Relaxed surfaces of CdS (P63mc)

Miller indices refer to the conventional cell with roughly a = 4.2 Å, c = 6.8 Å. A slab's termination, or an adsorbate's site, needn't be the most stable one. Unless it was free, the lattice is the bulk crystal's, which may come from another functional.

A (10-10) slab (8 Cd and 8 S atoms), relaxed in r2SCAN:
16
Lattice="4.1642 0 0 0 6.7659 0 0 0 26.401" pbc="T T F"
S 2.082 2.628 7.001
Cd 2.082 0.342 7.779
Cd 0 3.305 8.235
S 0 5.891 8.452
S 0 2.488 10.713
Cd 0 6.708 10.897
Cd 2.082 3.293 11.924
S 2.082 5.849 12.059
S 2.082 2.466 14.342
Cd 2.082 6.676 14.477
Cd 0 3.325 15.504
S 0 5.871 15.688
S 0 2.508 17.949
Cd 0 6.688 18.166
Cd 2.082 3.725 18.622
S 2.082 6.011 19.4

A (11-20) slab (14 Cd and 14 S atoms), relaxed in r2SCAN:
28
Lattice="6.7659 0 0 0 7.2126 0 0 0 26.8726" pbc="T T F"
S 2.568 1.324 7.056
S 5.951 5.888 7.056
Cd 0.246 0.81 7.644
Cd 3.629 6.402 7.644
Cd 3.322 2.427 9.19
Cd 6.704 4.786 9.19
S 5.891 2.37 9.274
S 2.508 4.842 9.274
S 2.508 1.223 11.325
S 5.891 5.989 11.325
Cd 6.717 1.191 11.383
Cd 3.334 6.022 11.383
Cd 3.315 2.395 13.436
S 5.87 2.406 13.436
S 2.487 4.807 13.436
Cd 6.698 4.818 13.436
S 2.508 1.223 15.548
Cd 6.717 1.191 15.489
Cd 3.334 6.022 15.489
S 5.891 5.989 15.548
S 5.891 2.37 17.598
S 2.508 4.842 17.598
Cd 3.322 2.427 17.683
Cd 6.704 4.786 17.683
Cd 0.246 0.81 19.228
Cd 3.629 6.402 19.228
S 2.568 1.324 19.817
S 5.951 5.888 19.817

A (21-30) slab (16 Cd and 16 S atoms), relaxed in r2SCAN:
32
Lattice="6.7659 0 0 0 11.0174 0 0 0 24.3757" pbc="T T F"
S 2.563 8.754 7.037
S 5.939 6.162 7.571
Cd 0.261 8.354 7.747
Cd 3.612 6.775 8.029
S 2.563 1.669 8.349
Cd 3.268 10.341 8.873
Cd 0.264 1.362 9.056
S 5.856 10.18 9.055
S 2.496 5.502 9.895
Cd 6.693 5.482 9.874
Cd 3.299 3.086 10.271
S 5.863 3.119 10.387
S 2.478 9.455 11.203
Cd 6.68 9.406 11.382
Cd 3.305 7.081 11.707
S 5.868 7.031 11.762
S 2.485 2.412 12.614
Cd 6.688 2.362 12.669
Cd 3.297 0.038 12.994
S 5.861 11.006 13.173
S 2.48 6.325 13.989
Cd 6.682 6.358 14.105
S 5.879 3.941 14.481
Cd 3.31 3.962 14.502
Cd 3.647 8.082 15.32
S 2.473 10.281 15.321
Cd 6.651 10.12 15.502
S 5.946 7.774 16.027
Cd 0.229 2.668 16.347
Cd 3.644 1.089 16.628
S 2.557 3.282 16.805
S 5.946 0.69 17.339
